Relaxed point defects in Mo (Im-3m)

Each is one defect in a periodic cell, named by the atoms that it adds and removes. Nearby atoms may have rearranged, and its site needn't be the most stable one. Unless it was free, the lattice is the bulk crystal's, which may come from another functional.

In in place of one Mo atom (InMo53), relaxed in r2SCAN:
54
Lattice="0 0 -9.4528 0 9.4528 0 9.4528 0 0" pbc="T T T"
Mo 4.726 1.576 -7.877
Mo 1.576 4.726 -7.877
Mo 4.726 4.726 -7.882
Mo 7.877 4.726 -7.877
Mo 4.726 7.877 -7.877
Mo 1.617 1.617 -7.835
Mo 7.835 1.617 -7.835
Mo 1.617 7.835 -7.835
Mo 7.835 7.835 -7.835
Mo 0 0 -6.314
Mo 3.158 0 -6.295
Mo 6.295 0 -6.295
Mo 0 3.158 -6.295
Mo 3.155 3.155 -6.297
Mo 6.297 3.155 -6.297
Mo 0 6.295 -6.295
Mo 3.155 6.297 -6.297
Mo 6.297 6.297 -6.297
Mo 1.576 1.576 -4.726
Mo 4.726 1.57 -4.726
Mo 7.877 1.576 -4.726
Mo 1.57 4.726 -4.726
Mo 4.726 4.726 -4.726
Mo 7.882 4.726 -4.726
Mo 1.576 7.877 -4.726
Mo 4.726 7.882 -4.726
Mo 7.877 7.877 -4.726
Mo 3.158 0 -3.158
Mo 6.295 0 -3.158
Mo 0 3.158 -3.158
Mo 3.155 3.155 -3.155
Mo 6.297 3.155 -3.155
Mo 0 6.295 -3.158
Mo 3.155 6.297 -3.155
Mo 6.297 6.297 -3.155
Mo 0 0 -3.139
Mo 1.617 1.617 -1.617
Mo 4.726 1.576 -1.576
Mo 7.835 1.617 -1.617
Mo 1.576 4.726 -1.576
Mo 4.726 4.726 -1.57
Mo 7.877 4.726 -1.576
Mo 1.617 7.835 -1.617
Mo 7.835 7.835 -1.617
Mo 4.726 7.877 -1.576
In 0 0 0
Mo 3.139 0 0
Mo 6.314 0 0
Mo 0 3.139 0
Mo 3.158 3.158 0
Mo 6.295 3.158 0
Mo 0 6.314 0
Mo 3.158 6.295 0
Mo 6.295 6.295 0

Ta in place of one Mo atom (Mo53Ta), relaxed in r2SCAN:
54
Lattice="0 0 -9.4528 0 9.4528 0 9.4528 0 0" pbc="T T T"
Mo 1.587 1.587 -7.866
Mo 4.726 1.575 -7.877
Mo 7.866 1.587 -7.866
Mo 1.575 4.726 -7.877
Mo 4.726 4.726 -7.878
Mo 7.877 4.726 -7.877
Mo 1.587 7.866 -7.866
Mo 4.726 7.877 -7.877
Mo 7.866 7.866 -7.866
Mo 0 0 -6.3
Mo 3.154 0 -6.299
Mo 6.299 0 -6.299
Mo 0 3.154 -6.299
Mo 3.15 3.15 -6.302
Mo 6.302 3.15 -6.302
Mo 0 6.299 -6.299
Mo 3.15 6.302 -6.302
Mo 6.302 6.302 -6.302
Mo 1.575 1.575 -4.726
Mo 4.726 1.575 -4.726
Mo 7.877 1.575 -4.726
Mo 1.575 4.726 -4.726
Mo 4.726 4.726 -4.726
Mo 7.878 4.726 -4.726
Mo 1.575 7.877 -4.726
Mo 4.726 7.878 -4.726
Mo 7.877 7.877 -4.726
Mo 0 0 -3.153
Mo 3.154 0 -3.154
Mo 6.299 0 -3.154
Mo 0 3.154 -3.154
Mo 3.15 3.15 -3.15
Mo 6.302 3.15 -3.15
Mo 0 6.299 -3.154
Mo 3.15 6.302 -3.15
Mo 6.302 6.302 -3.15
Mo 1.587 1.587 -1.587
Mo 4.726 1.575 -1.575
Mo 7.866 1.587 -1.587
Mo 1.575 4.726 -1.575
Mo 4.726 4.726 -1.575
Mo 7.877 4.726 -1.575
Mo 1.587 7.866 -1.587
Mo 4.726 7.877 -1.575
Mo 7.866 7.866 -1.587
Ta 0 0 0
Mo 3.153 0 0
Mo 6.3 0 0
Mo 0 3.153 0
Mo 3.154 3.154 0
Mo 6.299 3.154 0
Mo 0 6.3 0
Mo 3.154 6.299 0
Mo 6.299 6.299 0

Sb in place of one Mo atom (Mo53Sb), relaxed in r2SCAN:
54
Lattice="0 0 -9.4528 0 9.4528 0 9.4528 0 0" pbc="T T T"
Mo 4.726 1.579 -7.874
Mo 1.579 4.726 -7.874
Mo 4.726 4.726 -7.88
Mo 7.874 4.726 -7.874
Mo 4.726 7.874 -7.874
Mo 1.61 1.61 -7.843
Mo 7.843 1.61 -7.843
Mo 1.61 7.843 -7.843
Mo 7.843 7.843 -7.843
Mo 0 0 -6.292
Mo 3.159 0 -6.294
Mo 6.294 0 -6.294
Mo 0 3.159 -6.294
Mo 3.154 3.154 -6.298
Mo 6.298 3.154 -6.298
Mo 0 6.294 -6.294
Mo 3.154 6.298 -6.298
Mo 6.298 6.298 -6.298
Mo 1.579 1.579 -4.726
Mo 4.726 1.573 -4.726
Mo 7.874 1.579 -4.726
Mo 1.573 4.726 -4.726
Mo 4.726 4.726 -4.726
Mo 7.88 4.726 -4.726
Mo 1.579 7.874 -4.726
Mo 4.726 7.88 -4.726
Mo 7.874 7.874 -4.726
Mo 0 0 -3.161
Mo 3.159 0 -3.159
Mo 6.294 0 -3.159
Mo 0 3.159 -3.159
Mo 3.154 3.154 -3.154
Mo 6.298 3.154 -3.154
Mo 0 6.294 -3.159
Mo 3.154 6.298 -3.154
Mo 6.298 6.298 -3.154
Mo 1.61 1.61 -1.61
Mo 4.726 1.579 -1.579
Mo 7.843 1.61 -1.61
Mo 1.579 4.726 -1.579
Mo 4.726 4.726 -1.573
Mo 7.874 4.726 -1.579
Mo 1.61 7.843 -1.61
Mo 7.843 7.843 -1.61
Mo 4.726 7.874 -1.579
Sb 0 0 0
Mo 3.161 0 0
Mo 6.292 0 0
Mo 0 3.161 0
Mo 3.159 3.159 0
Mo 6.294 3.159 0
Mo 0 6.292 0
Mo 3.159 6.294 0
Mo 6.294 6.294 0

Sc in place of one Mo atom (Mo53Sc), relaxed in r2SCAN:
54
Lattice="0 0 -9.4528 0 9.4528 0 9.4528 0 0" pbc="T T T"
Mo 4.726 1.575 -7.878
Mo 1.575 4.726 -7.878
Mo 4.726 4.726 -7.882
Mo 7.878 4.726 -7.878
Mo 4.726 7.878 -7.878
Mo 1.604 1.604 -7.849
Mo 7.849 1.604 -7.849
Mo 1.604 7.849 -7.849
Mo 7.849 7.849 -7.849
Mo 0 0 -6.305
Mo 3.155 0 -6.298
Mo 6.298 0 -6.298
Mo 3.149 3.149 -6.304
Mo 6.304 3.149 -6.304
Mo 0 3.155 -6.298
Mo 0 6.298 -6.298
Mo 3.149 6.304 -6.304
Mo 6.304 6.304 -6.304
Mo 1.575 1.575 -4.726
Mo 4.726 1.571 -4.726
Mo 7.878 1.575 -4.726
Mo 1.571 4.726 -4.726
Mo 4.726 4.726 -4.726
Mo 7.882 4.726 -4.726
Mo 1.575 7.878 -4.726
Mo 4.726 7.882 -4.726
Mo 7.878 7.878 -4.726
Mo 3.155 0 -3.155
Mo 6.298 0 -3.155
Mo 0 3.155 -3.155
Mo 0 6.298 -3.155
Mo 0 0 -3.148
Mo 3.149 3.149 -3.149
Mo 6.304 3.149 -3.149
Mo 3.149 6.304 -3.149
Mo 6.304 6.304 -3.149
Mo 1.604 1.604 -1.604
Mo 4.726 1.575 -1.575
Mo 7.849 1.604 -1.604
Mo 1.575 4.726 -1.575
Mo 4.726 4.726 -1.571
Mo 7.878 4.726 -1.575
Mo 1.604 7.849 -1.604
Mo 7.849 7.849 -1.604
Mo 4.726 7.878 -1.575
Sc 0 0 0
Mo 3.148 0 0
Mo 6.305 0 0
Mo 0 3.148 0
Mo 3.155 3.155 0
Mo 6.298 3.155 0
Mo 0 6.305 0
Mo 3.155 6.298 0
Mo 6.298 6.298 0

Os in place of one Mo atom (Mo53Os), relaxed in r2SCAN:
54
Lattice="0 0 -9.4528 0 9.4528 0 9.4528 0 0" pbc="T T T"
Mo 1.581 1.581 -7.872
Mo 4.726 1.575 -7.878
Mo 7.872 1.581 -7.872
Mo 1.575 4.726 -7.878
Mo 4.726 4.726 -7.879
Mo 7.878 4.726 -7.878
Mo 1.581 7.872 -7.872
Mo 4.726 7.878 -7.878
Mo 7.872 7.872 -7.872
Mo 0 0 -6.318
Mo 3.148 0 -6.305
Mo 6.305 0 -6.305
Mo 0 3.148 -6.305
Mo 3.153 3.153 -6.3
Mo 6.3 3.153 -6.3
Mo 0 6.305 -6.305
Mo 3.153 6.3 -6.3
Mo 6.3 6.3 -6.3
Mo 1.575 1.575 -4.726
Mo 4.726 1.574 -4.726
Mo 7.878 1.575 -4.726
Mo 1.574 4.726 -4.726
Mo 4.726 4.726 -4.726
Mo 7.879 4.726 -4.726
Mo 1.575 7.878 -4.726
Mo 4.726 7.879 -4.726
Mo 7.878 7.878 -4.726
Mo 3.153 3.153 -3.153
Mo 6.3 3.153 -3.153
Mo 3.153 6.3 -3.153
Mo 6.3 6.3 -3.153
Mo 0 0 -3.135
Mo 3.148 0 -3.148
Mo 6.305 0 -3.148
Mo 0 3.148 -3.148
Mo 0 6.305 -3.148
Mo 1.581 1.581 -1.581
Mo 4.726 1.575 -1.575
Mo 7.872 1.581 -1.581
Mo 1.575 4.726 -1.575
Mo 4.726 4.726 -1.574
Mo 7.878 4.726 -1.575
Mo 1.581 7.872 -1.581
Mo 4.726 7.878 -1.575
Mo 7.872 7.872 -1.581
Os 0 0 0
Mo 3.135 0 0
Mo 6.318 0 0
Mo 0 3.135 0
Mo 3.148 3.148 0
Mo 6.305 3.148 0
Mo 0 6.318 0
Mo 3.148 6.305 0
Mo 6.305 6.305 0

Bi in place of one Mo atom (BiMo53), relaxed in r2SCAN:
54
Lattice="0 0 -9.4528 0 9.4528 0 9.4528 0 0" pbc="T T T"
Mo 4.726 1.58 -7.873
Mo 1.58 4.726 -7.873
Mo 4.726 4.726 -7.882
Mo 7.873 4.726 -7.873
Mo 4.726 7.873 -7.873
Mo 1.625 1.625 -7.828
Mo 7.828 1.625 -7.828
Mo 1.625 7.828 -7.828
Mo 7.828 7.828 -7.828
Mo 0 0 -6.28
Mo 3.162 0 -6.291
Mo 6.291 0 -6.291
Mo 0 3.162 -6.291
Mo 3.156 3.156 -6.297
Mo 6.297 3.156 -6.297
Mo 0 6.291 -6.291
Mo 3.156 6.297 -6.297
Mo 6.297 6.297 -6.297
Mo 1.58 1.58 -4.726
Mo 4.726 1.571 -4.726
Mo 7.873 1.58 -4.726
Mo 1.571 4.726 -4.726
Mo 4.726 4.726 -4.726
Mo 7.882 4.726 -4.726
Mo 1.58 7.873 -4.726
Mo 4.726 7.882 -4.726
Mo 7.873 7.873 -4.726
Mo 0 0 -3.173
Mo 3.162 0 -3.162
Mo 6.291 0 -3.162
Mo 0 3.162 -3.162
Mo 3.156 3.156 -3.156
Mo 6.297 3.156 -3.156
Mo 0 6.291 -3.162
Mo 3.156 6.297 -3.156
Mo 6.297 6.297 -3.156
Mo 1.625 1.625 -1.625
Mo 4.726 1.58 -1.58
Mo 7.828 1.625 -1.625
Mo 1.58 4.726 -1.58
Mo 4.726 4.726 -1.571
Mo 7.873 4.726 -1.58
Mo 1.625 7.828 -1.625
Mo 7.828 7.828 -1.625
Mo 4.726 7.873 -1.58
Bi 0 0 0
Mo 3.173 0 0
Mo 6.28 0 0
Mo 0 3.173 0
Mo 3.162 3.162 0
Mo 6.291 3.162 0
Mo 0 6.28 0
Mo 3.162 6.291 0
Mo 6.291 6.291 0

P in place of one Mo atom (Mo53P), relaxed in r2SCAN:
54
Lattice="0 0 -9.4528 0 9.4528 0 9.4528 0 0" pbc="T T T"
Mo 1.568 1.568 -7.885
Mo 4.726 1.58 -7.873
Mo 7.885 1.568 -7.885
Mo 1.58 4.726 -7.873
Mo 4.726 4.726 -7.88
Mo 7.873 4.726 -7.873
Mo 1.568 7.885 -7.885
Mo 4.726 7.873 -7.873
Mo 7.885 7.885 -7.885
Mo 0 0 -6.297
Mo 3.15 0 -6.303
Mo 6.303 0 -6.303
Mo 3.15 3.15 -6.303
Mo 6.303 3.15 -6.303
Mo 0 3.15 -6.303
Mo 0 6.303 -6.303
Mo 3.15 6.303 -6.303
Mo 6.303 6.303 -6.303
Mo 1.58 1.58 -4.726
Mo 4.726 1.573 -4.726
Mo 7.873 1.58 -4.726
Mo 1.573 4.726 -4.726
Mo 4.726 4.726 -4.726
Mo 7.88 4.726 -4.726
Mo 1.58 7.873 -4.726
Mo 4.726 7.88 -4.726
Mo 7.873 7.873 -4.726
Mo 0 0 -3.156
Mo 3.15 0 -3.15
Mo 6.303 0 -3.15
Mo 0 3.15 -3.15
Mo 0 6.303 -3.15
Mo 3.15 3.15 -3.15
Mo 6.303 3.15 -3.15
Mo 3.15 6.303 -3.15
Mo 6.303 6.303 -3.15
Mo 1.568 1.568 -1.568
Mo 4.726 1.58 -1.58
Mo 7.885 1.568 -1.568
Mo 1.58 4.726 -1.58
Mo 4.726 4.726 -1.573
Mo 7.873 4.726 -1.58
Mo 1.568 7.885 -1.568
Mo 4.726 7.873 -1.58
Mo 7.885 7.885 -1.568
P 0 0 0
Mo 3.156 0 0
Mo 6.297 0 0
Mo 0 3.156 0
Mo 3.15 3.15 0
Mo 6.303 3.15 0
Mo 0 6.297 0
Mo 3.15 6.303 0
Mo 6.303 6.303 0
